Relaxed structures: Fd-3m LaRh2(100) on C2/m As2Te3(001)

3 cells of LaRh2(100) on 3 of As2Te3(001), with [001] along [1-10]; the film is strained by +3.5% and −2.2% in the plane and −0.6% along its normal. The learned potential PET-MAD placed the film on the substrate, for up to three pairs of terminations. DFT then relaxed up to 6 Å on each side of the interface, with the rest of the substrate held and the rest of the film rigid, and the same atoms of each slab alone.

The interface (36 As, 21 La, 42 Rh and 54 Te atoms), relaxed in r2SCAN+rVV10:
153
Lattice="2.0108 7.3267 0 -12.0649 0 0 0 0 56" pbc="T T F"
As -10.04 6.978 6.822
As -6.018 6.978 6.822
As -1.996 6.978 6.822
Te -8.04 2.103 7.669
Te -4.019 2.103 7.669
Te 0.003 2.103 7.669
Te -8.029 5.908 8.259
Te -4.007 5.908 8.259
Te 0.014 5.908 8.259
As -10.057 1.299 9.639
As -6.036 1.299 9.639
As -2.014 1.299 9.639
Te -10.053 3.805 10.735
Te -6.032 3.805 10.735
Te -2.01 3.805 10.735
Te -8.045 0.297 11.391
Te -4.023 0.297 11.391
Te -0.002 0.297 11.391
As -8.043 2.824 12.487
As -4.022 2.824 12.487
As 0 2.824 12.487
Te -8.043 5.442 13.947
Te -4.022 5.442 13.947
Te 0 5.442 13.947
Te -10.054 1.92 14.419
Te -6.032 1.92 14.419
Te -2.011 1.92 14.419
As -10.054 4.353 15.445
As -6.032 4.353 15.445
As -2.011 4.353 15.445
As -8.043 0.545 16.699
As -4.022 0.545 16.699
As 0 0.545 16.699
Te -8.043 2.978 17.725
Te -4.022 2.978 17.725
Te 0 2.978 17.725
Te -8.043 6.782 18.197
Te -4.022 6.782 18.197
Te 0 6.782 18.197
As -10.054 2.074 19.656
As -6.032 2.074 19.656
As -2.011 2.074 19.656
Te -10.054 4.606 20.742
Te -6.032 4.606 20.742
Te -2.011 4.606 20.742
Te -8.043 1.101 21.392
Te -4.022 1.101 21.392
Te 0 1.101 21.392
As -8.043 3.634 22.477
As -4.022 3.634 22.477
As 0 3.634 22.477
Te -8.043 6.252 23.937
Te -4.022 6.252 23.937
Te 0 6.252 23.937
Te -10.054 2.729 24.408
Te -6.032 2.729 24.408
Te -2.011 2.729 24.408
As -10.054 5.162 25.435
As -6.032 5.162 25.435
As -2.011 5.162 25.435
As -8.043 1.354 26.689
As -4.022 1.354 26.689
As 0 1.354 26.689
Te -8.043 3.788 27.715
Te -4.022 3.788 27.715
Te 0 3.788 27.715
Te -10.054 0.265 28.186
Te -6.032 0.265 28.186
Te -2.011 0.265 28.186
As -10.054 2.883 29.646
As -6.032 2.883 29.646
As -2.011 2.883 29.646
Te -9.967 5.39 30.764
Te -5.956 5.358 30.783
Te -1.986 5.397 30.842
Te -8.104 1.833 31.295
Te -4.06 1.92 31.354
Te 0.077 1.914 31.416
As -8.227 4.352 32.527
As -4.101 4.427 32.532
As -0.072 4.36 32.506
Te -1.94 2.828 34.046
Te -4.365 7.275 33.982
Te -7.702 6.785 34.081
As -10.03 5.302 34.335
Te -5.641 3.191 34.73
La 0.081 1.006 35.733
Te -0.516 6.71 35.998
Te -9.206 2.348 36.173
Rh -3.335 3.157 36.207
Rh -6.022 7.236 36.223
Rh 0.921 4.509 36.358
As -4.757 5.082 36.65
La -5.316 0.696 36.879
La -7.883 5.092 36.977
As -1.175 3.551 37.404
Rh -10.039 0.631 38.11
Rh 1.711 6.746 38.151
Rh -7.643 1.943 38.29
Rh -5.429 3.394 38.287
Rh -3.103 4.76 38.376
Rh -0.696 5.756 38.395
La -2.694 1.436 39.021
La -10.41 3.637 39.04
La -5.59 6.414 39.315
Rh -1.164 3.73 40.045
Rh -8.551 6.198 40.045
Rh 0.18 1.27 40.095
Rh -5.807 1.424 40.112
Rh -7.261 3.819 40.141
Rh -2.474 6.409 40.196
La -4.183 3.837 40.999
La 0.551 6.272 41.043
La -8.945 1.466 41.057
Rh -4.034 0.819 42.014
Rh -1.684 2.037 42.008
Rh 0.658 3.262 42.014
Rh -9.057 4.479 42.008
Rh -6.715 5.704 42.014
Rh -4.365 6.921 42.008
La -11.239 0.205 42.989
La -6.547 2.648 42.989
La -1.855 5.09 42.989
Rh -8.215 0.205 43.905
Rh -2.197 0.208 43.911
Rh -3.523 2.647 43.905
Rh -9.57 2.65 43.911
Rh -4.878 5.092 43.911
Rh 1.169 5.089 43.905
La -5.124 0.253 44.838
La -0.432 2.695 44.838
La -7.805 5.137 44.838
Rh -10.057 0.799 45.826
Rh -7.749 2.027 45.838
Rh -5.365 3.241 45.826
Rh -3.058 4.469 45.838
Rh -0.673 5.683 45.826
Rh 1.634 6.911 45.838
La -2.683 1.445 46.797
La -10.056 3.887 46.797
La -5.364 6.33 46.797
Rh -5.887 1.41 47.607
Rh -1.195 3.853 47.607
Rh -8.568 6.295 47.607
Rh 0.224 1.46 47.65
Rh -7.149 3.902 47.65
Rh -2.457 6.344 47.65
La -8.893 1.284 48.881
La -4.201 3.726 48.881
La 0.491 6.168 48.881
Rh -3.866 1.176 49.207
Rh 0.826 3.618 49.207
Rh -6.547 6.06 49.207

The strained slab of Fd-3m LaRh2(100) alone (21 La and 42 Rh atoms), relaxed in r2SCAN+rVV10:
63
Lattice="2.0108 7.3267 0 -12.0649 0 0 0 0 25.6" pbc="T T F"
Rh -3.627 2.199 6.578
Rh 1.069 4.634 6.583
Rh -6.304 7.074 6.589
La -5.091 0.306 6.798
La -0.381 2.727 6.805
La -7.747 5.155 6.811
Rh -7.662 1.916 8.104
Rh -2.965 4.353 8.107
Rh 1.726 6.795 8.107
Rh -10.055 0.838 8.167
Rh -5.364 3.285 8.163
Rh -0.669 5.722 8.167
La -2.717 1.282 9.067
La -10.091 3.728 9.074
La -5.394 6.171 9.074
Rh -5.821 1.385 9.935
Rh 0.162 1.428 9.926
Rh -1.129 3.824 9.935
Rh -7.209 3.87 9.927
Rh -8.501 6.268 9.936
Rh -2.516 6.313 9.925
La -8.826 1.345 10.88
La -4.133 3.785 10.879
La 0.557 6.23 10.88
Rh -4.007 0.789 11.858
Rh -1.657 2.007 11.853
Rh 0.685 3.232 11.858
Rh -9.03 4.449 11.853
Rh -6.688 5.674 11.858
Rh -4.338 6.891 11.853
La -11.211 0.175 12.834
La -6.519 2.618 12.834
La -1.827 5.06 12.834
Rh -8.188 0.174 13.75
Rh -3.495 2.617 13.75
Rh 1.196 5.059 13.75
Rh -2.17 0.178 13.756
Rh -9.543 2.62 13.756
Rh -4.851 5.062 13.756
La -5.097 0.223 14.682
La -0.405 2.665 14.682
La -7.778 5.107 14.682
Rh -10.03 0.769 15.671
Rh -7.722 1.997 15.682
Rh -5.338 3.211 15.671
Rh -3.03 4.439 15.682
Rh -0.646 5.653 15.671
Rh 1.662 6.881 15.682
La -2.656 1.415 16.641
La -10.029 3.857 16.641
La -5.337 6.3 16.641
Rh -5.86 1.38 17.452
Rh 0.251 1.43 17.495
Rh -1.168 3.822 17.452
Rh -7.122 3.872 17.495
Rh -8.541 6.265 17.452
Rh -2.43 6.314 17.495
La -8.866 1.254 18.725
La -4.174 3.696 18.725
La 0.518 6.138 18.725
Rh -3.839 1.146 19.052
Rh 0.853 3.588 19.052
Rh -6.52 6.03 19.052

The interface (36 As, 21 La, 42 Rh and 54 Te atoms), relaxed in r2SCAN+rVV10:
153
Lattice="2.0108 7.3267 0 -12.0649 0 0 0 0 56" pbc="T T F"
As -10.04 6.978 6.989
As -6.018 6.978 6.989
As -1.996 6.978 6.989
Te -8.04 2.103 7.836
Te -4.019 2.103 7.836
Te 0.003 2.103 7.836
Te -8.029 5.908 8.426
Te -4.007 5.908 8.426
Te 0.014 5.908 8.426
As -10.057 1.299 9.806
As -6.036 1.299 9.806
As -2.014 1.299 9.806
Te -10.053 3.805 10.902
Te -6.032 3.805 10.902
Te -2.01 3.805 10.902
Te -8.045 0.297 11.558
Te -4.023 0.297 11.558
Te -0.002 0.297 11.558
As -8.043 2.824 12.654
As -4.022 2.824 12.654
As 0 2.824 12.654
Te -8.043 5.442 14.114
Te -4.022 5.442 14.114
Te 0 5.442 14.114
Te -10.054 1.92 14.586
Te -6.032 1.92 14.586
Te -2.011 1.92 14.586
As -10.054 4.353 15.612
As -6.032 4.353 15.612
As -2.011 4.353 15.612
As -8.043 0.545 16.866
As -4.022 0.545 16.866
As 0 0.545 16.866
Te -8.043 2.978 17.892
Te -4.022 2.978 17.892
Te 0 2.978 17.892
Te -8.043 6.782 18.364
Te -4.022 6.782 18.364
Te 0 6.782 18.364
As -10.054 2.074 19.823
As -6.032 2.074 19.823
As -2.011 2.074 19.823
Te -10.054 4.606 20.909
Te -6.032 4.606 20.909
Te -2.011 4.606 20.909
Te -8.043 1.101 21.559
Te -4.022 1.101 21.559
Te 0 1.101 21.559
As -8.043 3.634 22.644
As -4.022 3.634 22.644
As 0 3.634 22.644
Te -8.043 6.252 24.104
Te -4.022 6.252 24.104
Te 0 6.252 24.104
Te -10.054 2.729 24.575
Te -6.032 2.729 24.575
Te -2.011 2.729 24.575
As -10.054 5.162 25.602
As -6.032 5.162 25.602
As -2.011 5.162 25.602
As -8.043 1.354 26.855
As -4.022 1.354 26.855
As 0 1.354 26.855
Te -8.043 3.788 27.882
Te -4.022 3.788 27.882
Te 0 3.788 27.882
Te -10.054 0.265 28.353
Te -6.032 0.265 28.353
Te -2.011 0.265 28.353
As -10.054 2.883 29.813
As -6.032 2.883 29.813
As -2.011 2.883 29.813
Te -2.022 5.466 30.79
Te -9.966 5.498 30.876
Te -5.925 5.353 31.052
Te -4.054 1.862 31.397
Te 0.036 1.983 31.519
Te -8.106 1.989 31.622
As -3.874 4.424 32.422
As 0.106 4.956 32.558
As -7.937 4.305 33.072
Te -2.231 0.092 33.69
Te -3.961 7.17 33.74
Te -6.899 7.049 34.362
Te -10.121 4.436 34.853
Te -6.742 2.905 35.234
La -3.752 3.833 35.677
Te -0.775 2.664 35.911
As -9.161 6.864 36.248
As -3.324 7.07 36.304
As -5.991 5.874 36.583
La -0.254 6.706 36.727
La -9.466 2.048 36.76
Rh -9.88 5.047 37.631
Rh -4.748 1.546 37.791
Rh -7.147 0.362 37.878
Rh -2.53 2.786 37.865
Rh -0.166 4.055 38.04
Rh -7.615 6.613 38.1
La -7.002 3.594 38.587
La -0.044 1.088 38.903
La -2.791 5.724 38.957
Rh -2.974 0.95 39.735
Rh 0.489 5.922 39.748
Rh -8.928 1.122 39.778
Rh -4.324 3.362 39.791
Rh -10.229 3.475 39.753
Rh -5.665 5.921 39.837
La -5.959 1.062 40.732
La -8.647 5.86 40.74
La -1.261 3.468 40.766
Rh -10.827 1.635 41.601
Rh -8.456 2.88 41.639
Rh -1.425 6.478 41.623
Rh -1.117 0.434 41.66
Rh -6.147 4.07 41.674
Rh -3.79 5.273 41.69
La -3.606 2.25 42.642
La 1.086 4.692 42.642
La -6.287 7.134 42.642
Rh -0.583 2.247 43.564
Rh -6.63 2.251 43.558
Rh -7.956 4.689 43.564
Rh -1.938 4.693 43.558
Rh -9.311 7.135 43.558
Rh -3.264 7.131 43.564
La -9.642 2.248 44.526
La -4.95 4.69 44.526
La -0.258 7.132 44.526
Rh -7.101 0.425 45.476
Rh -4.8 1.632 45.474
Rh -2.409 2.867 45.476
Rh -0.108 4.074 45.474
Rh -9.782 5.31 45.476
Rh -7.481 6.516 45.474
La 0.077 1.03 46.461
La -7.296 3.472 46.461
La -2.604 5.914 46.461
Rh -8.921 0.953 47.362
Rh -2.979 1.096 47.355
Rh -4.229 3.395 47.362
Rh -10.352 3.538 47.355
Rh 0.463 5.838 47.362
Rh -5.66 5.98 47.355
La -5.951 1.033 48.607
La -1.259 3.475 48.607
La -8.632 5.918 48.607
Rh -1.078 0.449 49.033
Rh -10.816 1.607 49.033
Rh -8.451 2.891 49.033
Rh -6.124 4.049 49.033
Rh -3.759 5.334 49.033
Rh -1.432 6.492 49.033

The strained slab of Fd-3m LaRh2(100) alone (21 La and 42 Rh atoms), relaxed in r2SCAN+rVV10:
63
Lattice="2.0108 7.3267 0 -12.0649 0 0 0 0 25.92" pbc="T T F"
La -2.987 1.345 6.609
La -9.945 2.71 7.196
La -5.355 5.528 7.158
Rh -4.875 1.699 8.112
Rh 0.053 3.734 8.127
Rh -7.131 0.525 8.207
Rh -2.461 3.125 8.179
Rh -7.511 6.448 8.207
Rh -9.723 5.201 8.267
La -0.104 0.799 9.107
La -2.389 5.976 9.074
La -7.28 3.426 9.252
Rh -2.976 1.071 9.97
Rh -9.059 1.016 10.057
Rh -10.318 3.403 10.142
Rh -4.328 3.515 10.064
Rh 0.378 5.794 10.053
Rh -5.601 5.957 10.09
La -5.958 0.982 11.047
La -1.27 3.424 11.036
La -8.645 5.878 11.054
Rh -1.128 0.399 11.911
Rh -10.863 1.589 11.935
Rh -6.151 4.082 11.941
Rh -3.776 5.299 11.916
Rh -1.478 6.529 11.911
Rh -8.482 2.817 11.957
La -3.634 2.232 12.934
La 1.058 4.674 12.934
La -6.315 7.116 12.934
Rh -6.658 2.232 13.85
Rh -0.611 2.229 13.856
Rh -7.984 4.671 13.856
Rh -1.966 4.675 13.85
Rh -9.339 7.117 13.85
Rh -3.292 7.113 13.856
La -9.67 2.23 14.819
La -4.978 4.672 14.819
La -0.286 7.114 14.819
Rh -7.129 0.407 15.769
Rh -4.828 1.614 15.766
Rh -2.437 2.849 15.769
Rh -0.136 4.056 15.766
Rh -9.81 5.292 15.769
Rh -7.509 6.498 15.766
La 0.049 1.012 16.754
La -7.324 3.454 16.754
La -2.632 5.896 16.754
Rh -3.007 1.078 17.648
Rh -10.38 3.52 17.648
Rh -5.689 5.963 17.648
Rh -8.949 0.935 17.654
Rh -4.257 3.377 17.654
Rh 0.435 5.82 17.654
La -5.979 1.015 18.9
La -1.287 3.457 18.9
La -8.66 5.9 18.9
Rh -1.106 0.431 19.326
Rh -10.844 1.589 19.326
Rh -8.479 2.873 19.326
Rh -6.152 4.031 19.326
Rh -3.787 5.316 19.326
Rh -1.46 6.474 19.326

The interface (36 As, 21 La, 42 Rh and 54 Te atoms), relaxed in r2SCAN+rVV10:
153
Lattice="2.0108 7.3267 0 -12.0649 0 0 0 0 56" pbc="T T F"
As -10.04 6.978 6.938
As -6.018 6.978 6.938
As -1.996 6.978 6.938
Te -8.04 2.103 7.785
Te -4.019 2.103 7.785
Te 0.003 2.103 7.785
Te -8.029 5.908 8.375
Te -4.007 5.908 8.375
Te 0.014 5.908 8.375
As -10.057 1.299 9.754
As -6.036 1.299 9.754
As -2.014 1.299 9.754
Te -10.053 3.805 10.851
Te -6.032 3.805 10.851
Te -2.01 3.805 10.851
Te -8.045 0.297 11.507
Te -4.023 0.297 11.507
Te -0.002 0.297 11.507
As -8.043 2.824 12.603
As -4.022 2.824 12.603
As 0 2.824 12.603
Te -8.043 5.442 14.063
Te -4.022 5.442 14.063
Te 0 5.442 14.063
Te -10.054 1.92 14.534
Te -6.032 1.92 14.534
Te -2.011 1.92 14.534
As -10.054 4.353 15.561
As -6.032 4.353 15.561
As -2.011 4.353 15.561
As -8.043 0.545 16.815
As -4.022 0.545 16.815
As 0 0.545 16.815
Te -8.043 2.978 17.841
Te -4.022 2.978 17.841
Te 0 2.978 17.841
Te -8.043 6.782 18.313
Te -4.022 6.782 18.313
Te 0 6.782 18.313
As -10.054 2.074 19.772
As -6.032 2.074 19.772
As -2.011 2.074 19.772
Te -10.054 4.606 20.858
Te -6.032 4.606 20.858
Te -2.011 4.606 20.858
Te -8.043 1.101 21.508
Te -4.022 1.101 21.508
Te 0 1.101 21.508
As -8.043 3.634 22.593
As -4.022 3.634 22.593
As 0 3.634 22.593
Te -8.043 6.252 24.053
Te -4.022 6.252 24.053
Te 0 6.252 24.053
Te -10.054 2.729 24.524
Te -6.032 2.729 24.524
Te -2.011 2.729 24.524
As -10.054 5.162 25.551
As -6.032 5.162 25.551
As -2.011 5.162 25.551
As -8.043 1.354 26.804
As -4.022 1.354 26.804
As 0 1.354 26.804
Te -8.043 3.788 27.831
Te -4.022 3.788 27.831
Te 0 3.788 27.831
Te -10.054 0.265 28.302
Te -6.032 0.265 28.302
Te -2.011 0.265 28.302
As -10.054 2.883 29.762
As -6.032 2.883 29.762
As -2.011 2.883 29.762
Te -10.069 5.49 30.678
Te -5.955 5.435 30.826
Te -2.027 5.365 31.035
Te -0.015 1.865 31.353
Te -4.022 1.859 31.48
Te -8.011 2.04 31.551
As -8.054 4.788 32.328
As 0.083 4.739 32.568
As -3.793 4.154 32.856
Te -10.139 0.221 33.42
Te -0.07 7.169 33.748
Te -1.799 3.044 34.511
Te -4.117 7.074 34.551
As -9.883 5.807 34.702
As -6.666 5.837 34.976
Te -5.395 3.111 35.062
Te -10.452 2.395 36.257
Rh -3.318 2.47 36.62
As -0.938 6.118 36.591
Rh -5.546 1.132 36.73
Rh -8.31 6.175 36.664
Rh -5.896 7.32 36.68
Rh -0.883 3.725 36.805
Rh 1.336 5.085 36.833
La -3.807 5.23 37.203
La -7.654 3.335 37.324
La -0.778 0.699 37.376
Rh -3.685 0.456 38.413
Rh -9.764 0.771 38.41
Rh -5.061 2.963 38.692
Rh -11.108 3.08 38.709
Rh -6.455 5.586 38.667
Rh -0.397 5.462 38.867
La -6.757 0.6 39.444
La -2.111 3.096 39.478
La -9.441 5.495 39.492
Rh -11.605 1.183 40.433
Rh -9.227 2.434 40.444
Rh -1.927 0.123 40.463
Rh -6.944 3.665 40.477
Rh -4.584 4.946 40.462
Rh -2.295 6.174 40.482
La -4.427 1.856 41.44
La -7.094 6.744 41.442
La 0.269 4.293 41.535
Rh -7.447 1.863 42.38
Rh -1.4 1.86 42.386
Rh -8.773 4.302 42.386
Rh -2.755 4.305 42.38
Rh -10.128 6.748 42.38
Rh -4.081 6.744 42.386
La -10.455 1.859 43.301
La -5.763 4.301 43.301
La -1.071 6.743 43.301
Rh -7.921 0.001 44.299
Rh -5.592 1.26 44.283
Rh -3.229 2.443 44.299
Rh -0.9 3.702 44.283
Rh -10.602 4.886 44.299
Rh -8.273 6.145 44.283
La -0.703 0.578 45.205
La -8.076 3.02 45.205
La -3.384 5.463 45.205
Rh -9.77 0.724 46.131
Rh -5.078 3.167 46.131
Rh -0.386 5.609 46.131
Rh -3.819 0.687 46.25
Rh -11.192 3.129 46.25
Rh -6.5 5.571 46.25
La -6.657 0.556 47.07
La -1.965 2.999 47.07
La -9.338 5.441 47.07
Rh -1.869 0.15 48.023
Rh -9.242 2.592 48.023
Rh -4.55 5.034 48.023
Rh -11.58 1.133 48.086
Rh -6.888 3.575 48.086
Rh -2.196 6.018 48.086
La -9.47 0.273 49.106
La -4.778 2.715 49.106
La -0.086 5.158 49.106

The strained slab of Fd-3m LaRh2(100) alone (21 La and 42 Rh atoms), relaxed in r2SCAN+rVV10:
63
Lattice="2.0108 7.3267 0 -12.0649 0 0 0 0 25.6" pbc="T T F"
Rh -7.93 0.083 6.722
Rh -5.572 1.17 6.717
Rh -3.239 2.526 6.722
Rh -0.88 3.611 6.717
Rh -10.612 4.969 6.722
Rh -8.253 6.054 6.717
La -0.735 0.616 7.095
La -8.107 3.059 7.095
La -3.417 5.5 7.096
Rh -3.707 0.568 8.408
Rh -9.815 0.676 8.406
Rh -11.079 3.009 8.408
Rh -5.123 3.118 8.406
Rh -6.388 5.452 8.408
Rh -0.432 5.56 8.406
La -6.753 0.62 9.286
La -2.06 3.062 9.285
La -9.434 5.504 9.285
Rh -1.86 0.026 10.228
Rh -11.651 1.211 10.231
Rh -9.233 2.468 10.229
Rh -6.959 3.653 10.231
Rh -4.542 4.91 10.229
Rh -2.267 6.095 10.231
La -4.405 1.844 11.219
La 0.287 4.286 11.219
La -7.086 6.728 11.219
Rh -7.432 1.845 12.171
Rh -1.385 1.841 12.177
Rh -8.758 4.284 12.177
Rh -2.74 4.287 12.171
Rh -10.113 6.729 12.171
Rh -4.066 6.726 12.177
La -10.441 1.841 13.093
La -5.749 4.283 13.093
La -1.057 6.725 13.093
Rh -5.577 1.242 14.074
Rh -3.214 2.425 14.091
Rh -0.885 3.684 14.074
Rh -10.587 4.867 14.091
Rh -8.258 6.126 14.074
Rh -5.895 7.309 14.091
La -0.689 0.56 14.996
La -8.062 3.002 14.996
La -3.37 5.444 14.996
Rh -9.756 0.706 15.922
Rh -5.064 3.148 15.922
Rh -0.372 5.59 15.922
Rh -3.805 0.668 16.042
Rh -11.178 3.11 16.042
Rh -6.486 5.553 16.042
La -6.643 0.538 16.862
La -1.951 2.98 16.862
La -9.324 5.422 16.862
Rh -1.855 0.132 17.814
Rh -9.228 2.574 17.814
Rh -4.536 5.016 17.814
Rh -11.566 1.115 17.878
Rh -6.874 3.557 17.878
Rh -2.182 5.999 17.878
La -9.455 0.255 18.898
La -4.763 2.697 18.898
La -0.072 5.139 18.898
